Relaxed structures from a DFT study of Mn on Si's site in Si (Fd-3m)

They can include metastable forms and reference structures, such as a clean host or a free molecule. Learned potentials proposed many of the starting structures, and made any amorphous part.

A periodic cell (MnSi255, charge -1, net moment 4 μB), relaxed in DD-r2SCAN (8.5% exact exchange):
256
Lattice="-10.8755 10.8755 10.8755 10.8755 -10.8755 10.8755 10.8755 10.8755 -10.8755" pbc="T T T"
Si 10.875 8.158 -8.156
Si 9.518 6.798 -6.799
Si 9.51 12.237 -6.798
Si 10.877 5.438 -5.438
Si 8.153 8.153 -5.441
Si 10.87 10.877 -5.44
Si 8.148 13.601 -5.443
Si 4.072 4.071 -4.072
Si 9.519 4.079 -4.076
Si 6.794 6.79 -4.081
Si 12.234 6.797 -4.081
Si 9.509 9.514 -4.084
Si 6.776 12.237 -4.098
Si 5.443 2.717 -2.714
Si 10.88 2.725 -2.711
Si 16.309 2.722 -2.715
Si 2.721 5.436 -2.714
Si 8.158 5.438 -2.716
Si 13.596 5.439 -2.723
Si 5.434 8.153 -2.722
Si 10.875 8.159 -2.723
Si 8.126 10.875 -2.748
Si 5.432 13.601 -2.727
Si 2.715 16.315 -2.714
Si 4.08 1.358 -1.357
Si 14.95 1.363 -1.354
Si 20.385 1.361 -1.354
Si 1.358 4.078 -1.356
Si 6.798 4.079 -1.356
Si 12.236 4.091 -1.353
Si 4.076 6.797 -1.357
Si 9.516 6.802 -1.359
Si 6.791 9.514 -1.365
Si 12.229 9.518 -1.364
Si 4.076 12.237 -1.365
Si 9.475 12.231 -1.4
Si 1.361 14.953 -1.357
Si 6.793 14.955 -1.361
Si 9.536 1.362 -1.339
Si 10.819 10.877 -0.055
Si 5.442 0.001 0.002
Si 10.888 -0.001 0.013
Si 16.3 0.001 0.013
Si 21.746 -0.001 0.002
Si 2.718 2.717 0.001
Si 8.164 2.725 0.006
Si 13.594 2.728 0.004
Si 0.001 5.438 0.001
Si 5.436 5.438 0.002
Si 10.885 5.461 0.011
Si 2.718 8.158 0.001
Si 8.151 8.159 0.001
Si 5.435 10.877 -0.004
Si 2.718 13.592 0.001
Si 8.151 13.593 -0.005
Si 0 16.313 0.002
Si 5.435 16.313 0.001
Si 4.079 -1.358 1.36
Si 9.521 -1.364 1.363
Si 14.947 -1.365 1.366
Si 20.385 -1.362 1.361
Si 1.358 1.357 1.36
Si 6.802 1.361 1.361
Si 12.24 1.365 1.366
Si 17.667 1.363 1.363
Si -1.358 4.078 1.361
Si 4.077 4.077 1.36
Si 9.521 4.091 1.361
Si 14.952 4.093 1.361
Si 1.359 6.798 1.36
Si 6.794 6.797 1.359
Si 12.242 6.837 1.368
Si -1.358 9.517 1.358
Si 4.077 9.518 1.359
Si 9.511 9.518 1.355
Si 1.359 12.233 1.359
Si 6.794 12.234 1.358
Si -1.357 14.953 1.359
Si 4.077 14.952 1.36
Si 1.36 17.674 1.36
Si 5.437 -2.717 2.719
Si 2.718 0 2.719
Si 8.161 0 2.719
Si 13.594 0 2.719
Si 19.026 0 2.719
Si 0 2.717 2.719
Si 5.437 2.717 2.719
Si 10.879 2.728 2.72
Si 16.309 2.728 2.718
Si -2.715 5.439 2.716
Si 2.718 5.438 2.719
Si 8.151 5.439 2.722
Si 13.594 5.46 2.719
Si 0 8.158 2.719
Si 5.436 8.158 2.719
Si 10.873 8.184 2.74
Si -2.717 10.875 2.719
Si 2.718 10.875 2.719
Si 8.153 10.875 2.719
Si 0 13.592 2.719
Si 5.436 13.592 2.719
Si -2.714 16.311 2.722
Si 2.718 16.313 2.719
Si 4.077 -4.077 4.078
Si 1.358 -1.358 4.078
Si 6.802 -1.362 4.077
Si 12.24 -1.365 4.073
Si 17.667 -1.364 4.075
Si 4.079 1.357 4.078
Si 9.521 1.363 4.075
Si 14.947 1.365 4.073
Si 1.36 4.077 4.078
Si 6.794 4.078 4.077
Si 12.236 4.093 4.077
Si -1.357 6.797 4.079
Si 4.077 6.798 4.078
Si 9.509 6.803 4.073
Si -4.074 9.518 4.083
Si 1.359 9.518 4.08
Si 6.794 9.517 4.081
Si -1.358 12.234 4.081
Si 4.077 12.233 4.08
Si 9.511 12.232 4.083
Si -4.073 14.947 4.073
Si 1.359 14.952 4.078
Si 6.794 14.953 4.079
Si 12.162 9.55 4.151
Si 5.436 -5.438 5.436
Si 2.718 -2.717 5.437
Si 8.164 -2.725 5.433
Si 13.594 -2.729 5.434
Si 5.442 -0.001 5.436
Si 10.888 0.001 5.425
Si 16.3 -0.001 5.425
Si 2.718 2.717 5.437
Si 8.159 2.722 5.435
Si 13.593 2.728 5.434
Si 0 5.438 5.436
Si 5.435 5.438 5.437
Si 10.875 5.452 5.438
Si -2.715 8.159 5.438
Si 2.718 8.158 5.438
Si 8.151 8.158 5.444
Si 0.002 10.877 5.443
Si 5.435 10.874 5.443
Si -2.715 13.593 5.444
Si 2.718 13.592 5.438
Si 8.151 13.592 5.438
Si -5.439 16.299 5.438
Si -5.383 10.877 5.493
Si 10.82 10.873 5.493
Si 6.798 -4.079 6.794
Si 12.236 -4.092 6.792
Si 4.08 -1.358 6.795
Si 9.536 -1.362 6.777
Si 14.95 -1.364 6.792
Si 1.357 1.358 6.795
Si 6.803 1.361 6.792
Si 12.237 1.363 6.792
Si -1.362 4.079 6.794
Si 4.078 4.078 6.794
Si 9.518 4.085 6.795
Si 14.952 4.091 6.792
Si -4.079 6.802 6.797
Si 1.361 6.798 6.795
Si 6.793 6.796 6.799
Si 12.24 6.804 6.804
Si -6.793 9.518 6.802
Si -1.355 9.514 6.804
Si 4.076 9.514 6.803
Si 9.475 9.519 6.838
Si -4.038 12.231 6.838
Si 1.36 12.237 6.803
Si 6.791 12.236 6.804
Si 4.076 14.953 6.795
Si 10.88 -2.725 8.149
Si 8.186 0 8.127
Si 10.875 -8.159 8.162
Si 8.158 -5.439 8.155
Si 5.443 -2.718 8.152
Si 2.718 0 8.154
Si 13.594 0 8.152
Si -0.006 2.717 8.152
Si 5.437 2.716 8.152
Si 10.878 2.722 8.153
Si -2.722 5.438 8.155
Si 2.716 5.436 8.152
Si 8.154 5.437 8.159
Si -5.439 8.159 8.162
Si 0.003 8.153 8.16
Si 5.432 8.15 8.165
Si 10.869 8.158 8.161
Si -8.157 10.875 8.16
Si -2.69 10.875 8.187
Si 2.718 10.875 8.162
Si 8.126 10.876 8.187
Si 6.794 -6.791 9.519
Si 4.072 -4.072 9.51
Si 9.519 -4.079 9.514
Si 6.837 -1.356 9.476
Si 12.236 -1.362 9.511
Si 4.082 1.357 9.511
Si 9.521 1.361 9.51
Si 1.365 4.072 9.51
Si 6.796 4.073 9.517
Si -6.797 6.797 9.519
Si -1.357 6.79 9.519
Si 4.076 6.784 9.522
Si 9.514 6.796 9.52
Si -9.519 9.517 9.519
Si -4.073 9.514 9.522
Si 1.362 9.512 9.522
Si 6.776 9.513 9.536
Si 5.492 -0.002 10.821
Si 8.153 -8.153 10.879
Si 5.437 -5.424 10.876
Si 2.739 -2.691 10.874
Si 8.161 -2.718 10.87
Si 10.877 -0.001 10.871
Si 2.697 2.691 10.874
Si 8.161 2.716 10.876
Si 0 5.423 10.876
Si 5.427 5.414 10.886
Si 2.718 8.147 10.88
Si -8.157 8.158 10.877
Si -2.716 8.153 10.879
Si 8.148 8.15 10.881
Si 6.802 -4.072 12.241
Si 4.15 -1.324 12.163
Si 1.287 1.324 12.162
Si 6.802 1.357 12.23
Si 4.07 4.038 12.243
Si -1.366 4.071 12.241
Si -4.081 6.797 12.237
Si 1.36 6.782 12.237
Si 6.791 6.784 12.237
Si 5.438 -2.691 13.574
Mn 2.718 0.001 13.595
Si -0.002 2.691 13.573
Si 5.439 2.691 13.616
Si -2.724 5.436 13.592
Si 2.718 5.415 13.595
Si 0.003 8.147 13.594
Si 5.433 8.147 13.595
Si 4.069 -4.039 14.946
Si 1.367 4.038 14.946
Si 6.791 -6.784 14.953
Si 4.151 1.325 15.026
Si -1.354 6.784 14.953
Si 4.076 6.782 14.952
Si 5.427 -5.414 16.303
Si 2.697 -2.691 16.315
Si 2.74 2.691 16.315
Si 0.01 5.413 16.303
Si 1.354 1.357 17.678
Si -1.36 4.073 17.672

A periodic cell (MnSi255, charge -2, net moment 5 μB), relaxed in DD-r2SCAN (8.5% exact exchange):
256
Lattice="-10.8755 10.8755 10.8755 10.8755 -10.8755 10.8755 10.8755 10.8755 -10.8755" pbc="T T T"
Si 9.516 9.517 -9.517
Si 10.883 8.164 -8.156
Si 8.156 10.875 -8.156
Si 9.527 6.809 -6.798
Si 6.796 9.514 -6.798
Si 5.44 5.434 -5.435
Si 10.877 5.441 -5.435
Si 8.159 8.158 -5.435
Si 4.068 4.096 -4.061
Si 9.515 4.078 -4.078
Si 6.796 6.797 -4.078
Si 12.234 6.798 -4.074
Si 4.077 9.514 -4.079
Si 9.516 9.516 -4.074
Si 6.785 12.234 -4.09
Si 4.078 14.958 -4.078
Si 5.44 2.722 -2.722
Si 10.877 2.721 -2.715
Si 8.159 5.441 -2.715
Si 13.598 5.422 -2.734
Si 2.723 5.453 -2.703
Si 5.439 8.158 -2.715
Si 10.883 8.165 -2.709
Si 2.718 10.875 -2.719
Si 8.14 10.88 -2.734
Si 5.435 13.596 -2.722
Si 2.714 16.297 -2.703
Si 14.952 1.361 -1.358
Si 6.796 4.078 -1.359
Si 12.234 4.082 -1.359
Si 9.519 6.801 -1.355
Si 14.943 6.78 -1.377
Si 1.357 9.517 -1.358
Si 6.8 9.516 -1.359
Si 4.079 12.234 -1.358
Si 9.498 12.225 -1.377
Si 9.527 1.358 -1.348
Si 4.077 6.809 -1.348
Si 1.36 14.942 -1.348
Si 10.883 0 0.008
Si 16.305 0 0.008
Si 2.72 2.718 -0.004
Si 8.159 2.721 0.002
Si 13.595 2.723 0.001
Si 0.001 5.435 -0.002
Si 5.439 5.441 0.002
Si 10.883 5.448 0.009
Si 2.718 8.164 0.008
Si 8.166 8.165 0.009
Si 5.441 10.877 0.001
Si 2.718 13.586 0.008
Si -0.003 16.31 0.002
Si 4.074 -1.356 1.357
Si 9.516 -1.361 1.361
Si 14.949 -1.362 1.363
Si 1.362 1.356 1.357
Si 6.796 1.359 1.358
Si 12.238 1.362 1.363
Si 17.671 1.361 1.361
Si -1.349 4.067 1.361
Si 4.077 4.078 1.358
Si 9.516 4.082 1.36
Si 14.953 4.086 1.36
Si 1.357 6.798 1.361
Si 6.8 6.798 1.36
Si 12.238 6.818 1.363
Si 4.08 9.52 1.363
Si 9.536 9.52 1.363
Si 1.356 12.231 1.363
Si 6.804 12.234 1.36
Si 4.079 14.953 1.361
Si 1.36 17.673 1.358
Si 5.429 -2.711 2.719
Si 2.718 0 2.719
Si 8.156 0 2.719
Si 13.594 0 2.719
Si 0.007 2.711 2.719
Si 5.429 2.711 2.719
Si 10.876 2.723 2.721
Si 16.312 2.723 2.718
Si -2.704 5.422 2.715
Si 2.718 5.438 2.719
Si 8.14 5.422 2.724
Si 13.594 5.449 2.719
Si -0.005 8.157 2.718
Si 5.441 8.157 2.721
Si 2.718 10.875 2.719
Si 8.168 10.875 2.719
Si -0.005 13.593 2.721
Si 5.441 13.593 2.718
Si -2.704 16.329 2.724
Si 2.718 16.313 2.719
Si 10.865 8.147 2.75
Si 4.077 -4.078 4.08
Si 1.362 -1.356 4.082
Si 6.796 -1.359 4.08
Si 12.238 -1.362 4.075
Si -1.359 1.359 4.08
Si 4.074 1.356 4.082
Si 9.516 1.361 4.078
Si 14.95 1.362 4.075
Si -4.08 4.082 4.079
Si 1.36 4.078 4.08
Si 6.785 4.067 4.078
Si 12.235 4.086 4.078
Si -1.364 6.798 4.079
Si 4.079 6.798 4.078
Si 9.498 6.78 4.069
Si 1.356 9.52 4.075
Si 6.804 9.516 4.078
Si 12.199 9.481 4.114
Si -1.368 12.234 4.078
Si 4.08 12.231 4.075
Si -4.062 14.971 4.069
Si 1.357 14.953 4.078
Si 2.72 -2.718 5.442
Si 8.159 -2.721 5.436
Si 13.595 -2.723 5.437
Si 0 0.001 5.442
Si 5.436 -0.002 5.442
Si 10.883 0 5.43
Si 16.305 0 5.43
Si -2.723 2.721 5.436
Si 2.717 2.718 5.442
Si 8.153 2.717 5.44
Si 13.592 2.723 5.437
Si -0.003 5.441 5.436
Si 5.435 5.435 5.44
Si 10.872 5.441 5.441
Si 13.563 8.147 5.447
Si -2.73 8.165 5.429
Si 2.718 8.164 5.43
Si 8.16 8.154 5.441
Si 10.865 10.845 5.447
Si -5.429 10.906 5.447
Si -0.005 10.877 5.437
Si 5.441 10.874 5.437
Si -2.723 13.597 5.441
Si 2.718 13.586 5.43
Si 6.796 -4.078 6.798
Si 12.234 -4.082 6.797
Si 4.077 -1.359 6.805
Si 9.527 -1.359 6.786
Si 1.359 1.359 6.805
Si 6.796 1.36 6.801
Si 12.235 1.361 6.797
Si -1.36 4.078 6.798
Si 4.078 4.078 6.801
Si 9.516 4.078 6.797
Si -4.083 6.801 6.794
Si 1.36 6.809 6.786
Si 6.797 6.797 6.797
Si 12.244 6.78 6.815
Si -1.364 9.516 6.797
Si 4.079 9.517 6.797
Si 9.498 9.526 6.815
Si -4.062 12.225 6.815
Si 1.357 12.234 6.797
Si 6.8 12.235 6.797
Si 4.077 14.942 6.786
Si 8.172 -0.005 8.141
Si 2.714 5.453 8.141
Si -5.447 8.165 8.147
Si 8.159 -5.441 8.154
Si 5.44 -2.722 8.161
Si 10.877 -2.721 8.154
Si 2.718 0 8.169
Si -0.003 2.722 8.161
Si 5.428 2.71 8.167
Si 10.873 2.717 8.16
Si -2.723 5.441 8.154
Si 8.153 5.434 8.16
Si -0.003 8.158 8.154
Si 5.435 8.155 8.16
Si 10.872 8.154 8.153
Si -2.704 10.88 8.173
Si 2.718 10.875 8.157
Si 8.14 10.871 8.173
Si 5.439 13.592 8.154
Si 6.796 -6.797 9.517
Si 12.234 -6.798 9.513
Si 9.515 -4.078 9.517
Si 1.362 -1.356 9.537
Si 6.814 -1.35 9.499
Si 4.074 1.356 9.537
Si 9.511 1.36 9.517
Si -4.079 4.078 9.517
Si 1.369 4.096 9.499
Si 6.793 4.074 9.52
Si -6.798 6.798 9.513
Si -1.36 6.797 9.517
Si 4.078 6.793 9.517
Si 9.516 6.797 9.516
Si -4.08 9.516 9.513
Si 1.359 9.514 9.517
Si 6.785 9.517 9.528
Si -6.798 12.234 9.509
Si 8.159 -8.159 10.874
Si 5.44 -5.434 10.873
Si 2.749 -2.728 10.867
Si 8.152 -2.722 10.873
Si -0.01 0.031 10.867
Si 5.446 -0.031 10.867
Si 10.87 -0.002 10.877
Si -2.716 2.722 10.873
Si 2.687 2.728 10.867
Si 8.146 2.71 10.884
Si -5.44 5.441 10.874
Si -0.003 5.434 10.873
Si 5.428 5.428 10.884
Si -8.159 8.157 10.871
Si -2.723 8.158 10.874
Si 2.717 8.152 10.877
Si 8.153 8.155 10.878
Si -5.439 10.877 10.871
Si 6.814 -4.096 12.245
Si 4.113 -1.395 12.2
Si 9.508 -1.359 12.236
Si 1.323 1.395 12.2
Si 6.776 1.356 12.239
Si -1.378 4.096 12.245
Si 4.074 4.057 12.239
Si 9.511 4.078 12.235
Si -4.091 6.809 12.236
Si 1.359 6.789 12.236
Si 6.796 6.793 12.235
Si 5.446 -2.728 13.564
Mn 2.718 0 13.595
Si 8.144 0 13.595
Si -0.01 2.728 13.564
Si 5.446 2.728 13.625
Si 2.718 5.426 13.595
Si -2.735 5.453 13.59
Si 0 8.152 13.593
Si 5.436 8.152 13.596
Si 4.074 -4.058 14.951
Si 6.776 -1.356 14.951
Si -1.339 1.356 14.951
Si 4.113 1.395 14.989
Si -4.075 4.078 14.954
Si 1.362 4.057 14.951
Si -1.36 6.793 14.954
Si 4.077 6.789 14.954
Si 5.428 -5.428 16.305
Si -2.71 2.71 16.305
Si 2.749 2.728 16.323
Si -5.436 5.435 16.312
Si 0.008 5.428 16.305
Si 4.074 -1.356 17.652
Si 1.362 1.356 17.652
Si -1.356 4.074 17.669
Si 2.718 0 19.021
Si 0.008 2.71 19.022
Si 1.359 -1.359 20.384
Si -1.36 1.36 20.388
Si 0 -0.002 21.747

A periodic cell (MnSi255, charge +1, net moment 2 μB), relaxed in r2SCAN:
256
Lattice="-10.8885 10.8885 10.8885 10.8885 -10.8885 10.8885 10.8885 10.8885 -10.8885" pbc="T T T"
Si 9.526 9.528 -9.526
Si 10.887 8.166 -8.167
Si 8.165 10.888 -8.166
Si 9.527 6.806 -6.804
Si 6.804 9.528 -6.805
Si 6.805 14.969 -6.805
Si 8.164 8.166 -5.446
Si 13.609 8.166 -5.446
Si 5.443 10.887 -5.444
Si 10.887 10.888 -5.446
Si 5.447 16.328 -5.44
Si 4.086 4.09 -4.076
Si 9.527 4.084 -4.082
Si 14.972 4.082 -4.084
Si 6.805 6.806 -4.082
Si 12.248 6.804 -4.086
Si 4.082 9.528 -4.083
Si 9.525 9.527 -4.086
Si 6.803 12.251 -4.084
Si 4.082 14.969 -4.082
Si 5.441 2.72 -2.72
Si 16.33 2.723 -2.72
Si 8.164 5.443 -2.723
Si 13.605 5.441 -2.725
Si 5.441 8.166 -2.723
Si 10.884 8.163 -2.727
Si 2.721 10.889 -2.722
Si 8.162 10.884 -2.725
Si 5.444 13.609 -2.72
Si 2.726 16.33 -2.719
Si 4.082 1.361 -1.356
Si 9.527 1.362 -1.36
Si 14.97 1.36 -1.361
Si 1.36 4.084 -1.358
Si 6.805 4.084 -1.36
Si 12.248 4.08 -1.361
Si 4.083 6.806 -1.36
Si 9.526 6.805 -1.361
Si 14.975 6.799 -1.367
Si 1.361 9.528 -1.361
Si 6.801 9.527 -1.362
Si 4.081 12.249 -1.361
Si 9.52 12.254 -1.367
Si 1.359 14.971 -1.36
Si -0.002 0.001 0.002
Si 5.444 -0.001 0.002
Si 10.887 -0.001 0.001
Si 16.331 0.001 0.001
Si 2.72 2.723 0.002
Si 8.164 2.72 0
Si 13.609 2.72 0
Si -0.002 5.446 0.002
Si 5.441 5.443 0
Si 10.884 5.439 -0.003
Si 16.33 5.443 0.002
Si 2.72 8.167 0.001
Si 8.16 8.163 -0.003
Si 13.595 8.158 -0.008
Si 0.001 10.889 0
Si 5.441 10.888 0
Si 10.879 10.874 -0.008
Si 2.722 13.611 0.001
Si 8.164 13.609 0.002
Si 0.001 16.334 0
Si 4.082 -1.361 1.362
Si 9.526 -1.36 1.362
Si 14.971 -1.361 1.361
Si 1.36 1.361 1.362
Si 6.804 1.361 1.362
Si 12.248 1.361 1.361
Si 17.693 1.36 1.362
Si -1.361 4.082 1.36
Si 4.082 4.083 1.362
Si 9.525 4.08 1.361
Si 14.971 4.079 1.361
Si 1.361 6.805 1.362
Si 6.801 6.804 1.361
Si 12.248 6.795 1.361
Si -1.358 9.527 1.361
Si 4.082 9.527 1.361
Si 9.516 9.527 1.361
Si 1.36 12.25 1.361
Si 6.8 12.25 1.361
Si -1.359 14.973 1.361
Si 4.081 14.972 1.362
Si 1.36 17.694 1.362
Si 5.443 -2.722 2.724
Si 10.887 -2.72 2.723
Si 16.332 -2.72 2.722
Si 2.721 0 2.722
Si 8.165 0 2.723
Si 13.609 0 2.723
Si -0.001 2.722 2.724
Si 5.443 2.722 2.721
Si 10.887 2.72 2.722
Si 16.332 2.72 2.723
Si -2.72 5.441 2.727
Si 2.721 5.444 2.723
Si 8.162 5.441 2.718
Si 13.609 5.438 2.723
Si 0.001 8.166 2.723
Si 5.441 8.166 2.722
Si 10.879 8.158 2.708
Si -2.717 10.889 2.723
Si 2.721 10.889 2.723
Si 8.159 10.889 2.723
Si 0.001 13.611 2.722
Si 5.441 13.611 2.723
Si 2.721 16.333 2.723
Si 4.082 -4.083 4.083
Si 9.525 -4.08 4.084
Si 14.971 -4.079 4.084
Si 1.36 -1.361 4.083
Si 6.804 -1.361 4.083
Si 12.248 -1.361 4.084
Si -1.362 1.361 4.083
Si 4.082 1.361 4.083
Si 9.526 1.36 4.083
Si 14.971 1.361 4.084
Si 1.36 4.083 4.083
Si 6.803 4.082 4.085
Si 12.248 4.079 4.084
Si -1.359 6.804 4.084
Si 4.081 6.805 4.083
Si 9.52 6.799 4.088
Si 14.971 6.795 4.084
Si -4.074 9.527 4.084
Si 1.36 9.527 4.084
Si 6.8 9.527 4.084
Si 12.211 9.49 4.121
Si -1.358 12.25 4.084
Si 4.082 12.25 4.084
Si 9.516 12.25 4.084
Si -4.078 14.978 4.088
Si 1.361 14.972 4.083
Si 6.801 14.973 4.084
Si 5.441 -5.443 5.445
Si 10.884 -5.439 5.448
Si 16.33 -5.443 5.443
Si 8.164 -2.72 5.445
Si 13.609 -2.72 5.445
Si 5.444 0.001 5.443
Si 10.887 0.001 5.445
Si -2.722 2.72 5.445
Si 2.722 2.723 5.443
Si 8.167 2.723 5.443
Si 13.61 2.72 5.445
Si 0.001 5.443 5.445
Si 5.444 5.446 5.443
Si 10.889 5.443 5.443
Si -2.718 8.163 5.448
Si 2.722 8.167 5.445
Si 8.164 8.168 5.443
Si 0.001 10.888 5.445
Si 5.441 10.889 5.445
Si -2.722 13.609 5.443
Si 2.72 13.611 5.445
Si 8.16 13.614 5.448
Si -0.002 16.331 5.443
Si -5.437 10.874 5.453
Si 9.526 -6.805 6.806
Si 6.805 -4.084 6.805
Si 12.248 -4.08 6.807
Si 4.082 -1.361 6.801
Si 9.527 -1.362 6.805
Si 1.36 1.361 6.801
Si 6.805 1.361 6.803
Si 12.249 1.36 6.806
Si -1.363 4.084 6.805
Si 4.082 4.084 6.803
Si 9.526 4.082 6.806
Si -4.084 6.805 6.806
Si 1.359 6.806 6.805
Si 6.803 6.805 6.806
Si 12.244 6.799 6.812
Si -6.806 9.527 6.816
Si -1.359 9.527 6.807
Si 4.081 9.528 6.806
Si 9.52 9.523 6.812
Si 1.361 12.249 6.806
Si 6.801 12.25 6.807
Si -4.078 12.254 6.812
Si 10.884 -8.163 8.172
Si 8.164 -5.443 8.168
Si 13.605 -5.441 8.17
Si 5.441 -2.72 8.165
Si 10.887 -2.72 8.168
Si 2.721 0 8.16
Si 8.168 0.005 8.164
Si 0.001 2.72 8.165
Si 5.446 2.726 8.162
Si 10.889 2.723 8.165
Si -2.722 5.443 8.168
Si 2.726 5.447 8.164
Si 8.167 5.446 8.165
Si -5.442 8.163 8.172
Si 0.001 8.166 8.168
Si 5.444 8.168 8.165
Si 10.889 8.168 8.168
Si -8.167 10.889 8.173
Si -2.72 10.884 8.17
Si 2.721 10.889 8.167
Si 8.162 10.893 8.17
Si -0.002 13.609 8.165
Si 9.525 -9.527 9.531
Si 6.805 -6.806 9.527
Si 9.527 -4.084 9.527
Si 1.36 -1.361 9.518
Si 6.811 -1.365 9.521
Si 4.082 1.361 9.517
Si 9.529 1.361 9.527
Si -4.085 4.084 9.527
Si 1.356 4.09 9.521
Si 6.805 4.084 9.527
Si -6.806 6.804 9.531
Si -1.363 6.806 9.527
Si 4.082 6.808 9.527
Si 9.526 6.805 9.529
Si -9.529 9.527 9.532
Si -4.083 9.527 9.531
Si 1.36 9.528 9.528
Si 6.803 9.526 9.529
Si 8.164 -8.166 10.891
Si 8.167 -2.72 10.891
Si 5.452 0.015 10.88
Si 2.736 2.731 10.88
Si 8.17 2.726 10.886
Si -5.445 5.443 10.891
Si 0.001 5.446 10.891
Si 5.447 5.449 10.886
Si -8.167 8.166 10.891
Si -2.722 8.166 10.891
Si 2.722 8.168 10.888
Si 8.167 8.168 10.888
Si 6.811 -4.089 12.246
Si 4.119 -1.398 12.212
Si 1.323 1.399 12.212
Si 6.814 1.361 12.25
Si -1.369 4.09 12.246
Si 4.082 4.093 12.25
Si -4.085 6.806 12.249
Si 1.36 6.81 12.25
Si 6.805 6.808 12.25
Si 5.451 -2.73 13.626
Mn 2.721 0 13.611
Si -0.01 2.731 13.626
Si 5.452 2.731 13.596
Si -2.726 5.447 13.616
Si 8.168 5.447 13.606
Si 2.721 5.451 13.611
Si 4.12 1.399 15.01
Si 1.36 4.093 14.972
Si 2.736 -2.731 16.342
Si -0.01 0.015 16.342
Si 2.706 2.731 16.342
Si 1.36 1.361 17.704
